Relaxed surfaces of ScInGa2S6 (P31)

Miller indices refer to the conventional cell with roughly a = 6.8 Å, c = 17.8 Å. A slab's termination, or an adsorbate's site, needn't be the most stable one. Unless it was free, the lattice is the bulk crystal's, which may come from another functional.

A (01-11) slab (12 Ga, 6 In, 36 S and 6 Sc atoms), relaxed in r2SCAN with the first 25 atoms held:
60
Lattice="6.81 0 0 -3.405 18.7478 0 0 0 25.9419" pbc="T T F"
In 4.489 10.942 10.913
S -1.388 17.56 10.95
S 5.471 4.572 11.018
In 1.212 4.706 10.956
S 1.999 10.581 11.046
In 1.109 17.233 11.04
S 0.977 14.628 11.637
Ga 5.637 2.367 11.695
S 4.773 8.42 11.761
Sc 2.303 8.103 11.878
S 1.06 2.256 12.021
S 2.476 5.706 12.894
S -1.031 11.494 13.048
S 2.365 17.545 13.201
S 4.424 2.316 13.638
Ga -1.158 9.268 13.661
S -2.05 14.871 13.808
Sc 2.222 14.979 13.77
S 1.031 8.685 13.999
S 2.317 12.436 14.343
Ga 4.561 0.186 14.502
Ga 1.093 6.447 14.536
S -0.959 5.517 14.622
Ga -2.249 12.707 14.571
S -1.035 18.251 14.579
S 2.262 9.644 7.317
S -1.195 15.358 7.808
S 1.419 0.426 7.891
S 4.524 6.701 7.973
Ga 2.636 7.787 8.34
S 1.693 13.078 8.253
S -1.016 11.174 8.828
Ga -2.095 17.141 8.776
Ga 1.272 10.908 8.913
S 2.398 3.702 8.989
S 2.451 16.479 9.053
Ga 4.188 4.945 9.224
Sc -0.537 13.725 9.378
S 1.15 7.151 9.884
Ga 2.593 14.371 9.871
Sc 2.28 1.136 9.989
S 4.807 1.003 10.148
S 4.341 13.588 10.948
S 4.445 9.105 15.508
Ga -1.097 16.073 15.555
Sc 5.753 3.122 15.671
S 1.037 15.31 15.989
In 0.986 12.783 16.433
S 5.374 0.692 16.549
S 2.195 6.356 16.583
In 4.824 6.811 16.596
In -2.449 18.744 16.565
S 1.184 2.623 16.736
S -1.516 12.461 16.674
Ga 2.638 4.221 16.932
Sc -0.807 10 17.369
S -2.157 16.554 17.489
S 4.665 4.099 17.676
S 1.404 10.871 17.846
S -0.974 7.859 18.507

A (01-11) slab (24 Ga, 12 In, 72 S and 12 Sc atoms), relaxed in r2SCAN with the first 44 atoms held:
120
Lattice="13.62 0 0 -3.405 18.7478 0 0 0 26.0964" pbc="T T F"
S 5.471 4.572 11.018
S 12.281 4.572 11.018
S 1.999 10.581 11.046
S 8.809 10.581 11.046
In 1.109 17.233 11.04
In 7.919 17.233 11.04
S 0.977 14.628 11.637
S 7.787 14.628 11.637
Ga 5.637 2.367 11.695
Ga 12.447 2.367 11.695
S 4.773 8.42 11.761
S 11.583 8.42 11.761
Sc 2.303 8.103 11.878
Sc 9.113 8.103 11.878
S 1.06 2.256 12.021
S 7.87 2.256 12.021
S 2.476 5.706 12.894
S 9.286 5.706 12.894
S -1.031 11.494 13.048
S 5.779 11.494 13.048
S 2.365 17.545 13.201
S 9.175 17.545 13.201
S 4.424 2.316 13.638
S 11.234 2.316 13.638
Ga -1.158 9.268 13.661
Ga 5.652 9.268 13.661
S -2.05 14.871 13.808
S 4.76 14.871 13.808
Sc 2.222 14.979 13.77
Sc 9.032 14.979 13.77
S 1.031 8.685 13.999
S 7.841 8.685 13.999
S 2.317 12.436 14.343
S 9.127 12.436 14.343
Ga 4.561 0.186 14.502
Ga 11.371 0.186 14.502
Ga 1.093 6.447 14.536
Ga 7.903 6.447 14.536
S -0.959 5.517 14.622
S 5.851 5.517 14.622
Ga -2.249 12.707 14.571
Ga 4.561 12.707 14.571
S -1.035 18.251 14.579
S 5.775 18.251 14.579
S 2.244 9.625 7.317
S 4.497 6.676 7.949
S -1.101 15.382 7.912
S 1.447 0.366 7.979
S 8.305 0.388 7.987
S 5.772 15.389 7.968
S 8.566 12.925 8.238
S 11.041 7.223 8.298
Ga 2.615 7.762 8.343
S 1.694 13.062 8.263
Ga 9.061 8.363 8.519
S 5.828 11.103 8.82
S -1.033 11.17 8.84
Ga 8.108 10.732 8.883
Ga 1.26 10.885 8.914
Ga -2.066 17.106 8.924
S 2.407 3.668 9.011
S 9.283 3.802 9.035
Ga 4.79 17.132 8.95
S 9.293 16.434 9.072
S 2.526 16.474 9.096
Ga 4.184 4.933 9.226
Ga 10.89 5.288 9.344
Sc 6.348 13.636 9.428
Sc -0.511 13.695 9.441
S 1.154 7.12 9.894
Ga 9.408 14.311 9.859
Ga 2.602 14.351 9.878
Sc 2.314 1.118 10.043
Sc 9.162 1.167 10.044
S 7.784 7.198 10.016
S 4.834 0.993 10.139
S 11.672 0.985 10.133
In 4.474 10.925 10.906
In 11.283 10.953 10.939
S 4.36 13.547 10.93
In 1.211 4.645 10.989
In 8.015 4.673 10.99
S 11.146 13.584 10.978
S -1.342 17.548 11.111
S 5.482 17.599 11.13
S 4.473 9.092 15.509
S 11.265 9.103 15.523
Ga -1.112 16.092 15.541
Ga 5.713 16.081 15.553
Sc 5.755 3.128 15.672
Sc 12.562 3.128 15.676
S 7.845 15.317 15.987
S 1.057 15.43 15.959
In 7.801 12.799 16.438
In 0.993 12.942 16.427
S 5.37 0.695 16.548
S 12.184 0.689 16.547
In 0.957 0.002 16.566
In 7.763 0 16.564
S 8.992 6.347 16.581
S 2.188 6.353 16.593
In 4.823 6.8 16.605
In 11.62 6.817 16.612
S -1.451 12.455 16.648
S 7.99 2.619 16.736
S 5.303 12.429 16.669
S 1.18 2.621 16.752
Ga 2.635 4.219 16.935
Ga 9.446 4.218 16.93
S 1.469 9.843 16.909
Sc 6.089 9.968 17.324
Sc -0.871 9.96 17.454
S -2.165 16.552 17.481
S 4.645 16.552 17.483
S 4.664 4.103 17.678
S 11.467 4.076 17.68
S 8.258 10.913 17.867
S 1.323 11.361 18.336
S 5.86 7.861 18.502
S -1.287 7.86 18.647

A (10-11) slab (12 Ga, 6 In, 36 S and 6 Sc atoms), relaxed in r2SCAN with the first 25 atoms held:
60
Lattice="6.81 0 0 3.405 18.7478 0 0 0 25.9463" pbc="T T F"
S 4.404 8.456 11.327
S 1.031 2.379 11.393
Ga 2.331 9.318 11.409
Ga 5.637 15.58 11.371
Ga 5.652 3.048 11.471
S 7.87 15.296 11.566
S 2.37 11.56 11.974
S 5.471 17.753 12.144
In 8.022 17.898 12.174
S 5.779 5.2 12.308
Ga 4.561 12.154 12.319
S 4.448 1.713 12.817
S 4.424 14.379 12.898
S 7.787 8.556 13.048
S 2.317 5.181 13.909
In 7.919 11.002 14.124
S 5.422 11.318 14.248
Ga 4.561 5.263 14.255
S 9.286 17.542 14.326
Sc 5.708 1.323 14.942
S 4.76 7.455 14.935
S 8.174 13.519 14.908
S 1.368 1.647 15.038
Sc 2.222 7.564 14.968
Sc 5.691 13.795 15.022
S 4.66 10.808 7.366
S 8.708 13.671 8.232
S 5.571 7.141 8.263
S 2.287 0.702 8.561
In 4.134 12.807 8.644
Ga 7.615 7.205 9.022
S 8.143 9.322 9.303
Sc 5.518 9.681 9.28
S 4.875 15.286 9.262
Sc 2.391 2.884 9.434
S 4.804 3.548 9.434
S 2.086 5.529 9.495
Sc 9.222 15.6 9.539
S 9.24 18.201 9.962
In 4.453 6.063 10.302
Ga 1.122 0.229 10.417
S 5.754 11.898 10.478
S 5.844 16.394 15.215
S 5.441 3.852 15.733
In 1.169 4.037 15.943
Ga 7.773 17.227 16.023
S 2.244 9.958 16.091
Ga 6.055 7.86 16.709
S 4.397 0.559 16.928
S 7.851 6.661 16.949
Ga 8.988 13.746 17.029
Ga 2.156 1.225 17.205
S 4.484 13.766 17.216
In 4.375 16.382 17.258
Ga 7.569 10.655 17.629
S 8.685 15.937 17.679
S 2.111 3.307 18.044
S 5.659 9.607 17.955
S 4.653 18.39 18.523
S 7.957 12.519 18.629

A (11-20) slab (18 Ga, 9 In, 54 S and 9 Sc atoms), relaxed in r2SCAN with the first 30 atoms held:
90
Lattice="11.7953 0 0 0 17.796 0 0 0 23.2087" pbc="T T F"
S 9.644 5.644 10.876
S 2.144 6.28 10.855
S 10.016 11.76 10.897
S 5.672 12.212 10.937
S 6.108 17.508 10.921
S 1.772 17.692 10.909
In 9.889 3.009 10.962
Ga 5.861 3.534 11.034
In 1.892 8.941 10.987
Ga 9.866 9.466 11.034
Ga 1.966 15.398 10.97
In 5.912 14.873 11.09
S 9.877 0.348 11.246
S 5.905 5.828 11.232
S 1.94 11.576 11.241
S 3.979 2.625 11.877
S 7.772 9.28 11.895
S 11.793 14.725 11.944
Ga 7.807 0.556 12.124
Sc 0.01 5.942 12.1
Ga 0.049 12.42 12.11
Sc 3.969 0.01 12.18
S 0.265 3.348 12.195
Ga 3.94 6.488 12.209
S 11.538 8.557 12.242
S 4.109 8.793 12.248
Sc 7.817 11.874 12.164
S 7.688 2.861 12.252
S 8.074 14.489 12.324
S 3.758 15.212 12.354
S 4.065 5.257 6.961
S 0.073 12.619 7.099
S 8.079 17.614 7.189
S 7.931 6.552 7.437
S 0.307 17.357 7.376
S 3.921 0.554 7.509
S 4.117 11.756 7.52
S 11.678 5.839 7.582
S 7.736 11.363 7.552
In 4.061 2.974 7.711
In 0.099 14.88 7.879
In 7.656 9.003 8.094
Ga 7.919 15.67 8.085
Ga 11.778 3.777 8.184
Ga 3.882 9.67 8.176
S 9.914 2.594 8.479
S 1.734 9.369 8.477
S 5.986 14.651 8.472
Sc 5.799 5.722 8.57
Ga 2.02 0.504 8.665
Sc 1.807 12.058 8.704
Ga 6.093 12.303 8.697
Sc 9.998 17.753 8.679
Ga 9.848 6.467 8.754
S 6.339 3.264 8.864
S 10.055 8.783 8.88
S 2.373 14.57 8.949
S 1.773 2.814 8.994
S 5.393 8.377 9.013
S 9.748 15.204 9.252
S 8.128 6.183 13.973
Sc 10.217 0.079 14.134
S 4.209 11.739 14.124
S 0.833 17.187 14.088
S 3.666 5.695 14.252
S 11.462 12.021 14.27
S 7.685 17.71 14.27
In 4.279 3.113 14.408
In 7.821 9.003 14.423
Ga 7.882 15.405 14.413
Ga 11.718 3.418 14.451
Ga 3.953 9.406 14.509
S 4.309 0.432 14.67
S 0.061 5.746 14.707
S 7.867 11.659 14.658
In 0.199 14.538 14.67
Ga 2.172 0.771 15.03
Ga 5.968 12.748 14.979
Sc 5.962 5.927 15.143
Ga 9.931 6.788 15.065
S 10.095 2.199 15.255
Sc 1.948 11.806 15.277
S 9.918 15.654 15.45
S 1.912 2.879 15.598
S 5.72 8.484 15.648
S 6.073 14.801 15.623
S 2.102 9.399 15.681
S 9.808 8.783 15.865
S 5.992 3.719 16.02
S 1.979 14.026 16.226

A (10-10) slab (12 Ga, 6 In, 36 S and 6 Sc atoms), relaxed in r2SCAN with the first 30 atoms held:
60
Lattice="6.81 0 0 0 17.796 0 0 0 27.1861" pbc="T T F"
S 5.851 2.625 11.436
S 0.977 12.212 11.469
Ga 1.093 3.534 11.647
Sc 5.691 0.01 11.693
Ga 5.652 6.488 11.704
In 1.109 14.873 11.721
S 5.422 15.212 11.738
S 1.364 17.508 11.672
S 1.031 5.828 11.841
S 5.779 8.793 11.822
S 2.317 9.28 13.348
S 4.448 5.644 13.402
Ga 2.232 0.556 13.564
S 2.066 2.861 13.615
In 4.617 3.009 13.598
Ga 4.561 9.466 13.65
S 4.76 11.76 13.606
Sc 2.222 11.874 13.603
S 4.465 0.348 13.838
S 2.365 14.489 13.87
S 5.775 14.725 15.401
S 1.019 17.692 15.392
Sc 5.708 5.942 15.542
S 1.368 6.28 15.531
S 5.404 8.557 15.532
In 1.084 8.941 15.519
Ga 1.156 15.398 15.542
Ga 5.736 12.42 15.57
S 5.881 3.348 15.752
S 0.999 11.576 15.764
S 5.67 9.91 7.74
S 1.611 11.819 7.815
Ga 1 9.717 8.078
S 5.52 14.123 8.084
S 2.237 8.041 8.621
Sc 6.199 12.196 9.196
S 4.788 17.763 9.437
S 4.837 6.253 9.609
In 4.442 8.828 9.645
S 2.437 14.797 9.584
Ga 4.716 15.587 9.587
S 2.282 3.322 9.739
Sc 2.383 5.638 9.809
Ga 2.577 12.578 9.761
S 4.228 11.307 10.453
S 2.493 2.558 16.946
Ga 4.387 3.679 17.399
In 4.324 14.516 17.43
Sc 2.409 0.046 17.5
S 4.598 12.163 17.525
S 4.402 5.885 17.705
Ga 2.141 6.665 17.663
S 1.962 15.294 17.662
S 2.081 8.862 17.771
S 4.592 16.967 18.498
In 1.085 3.335 18.85
Ga 5.963 0.737 19.058
S 5.373 2.849 19.358
S 1.291 5.587 19.495
S 1.262 0.73 19.662
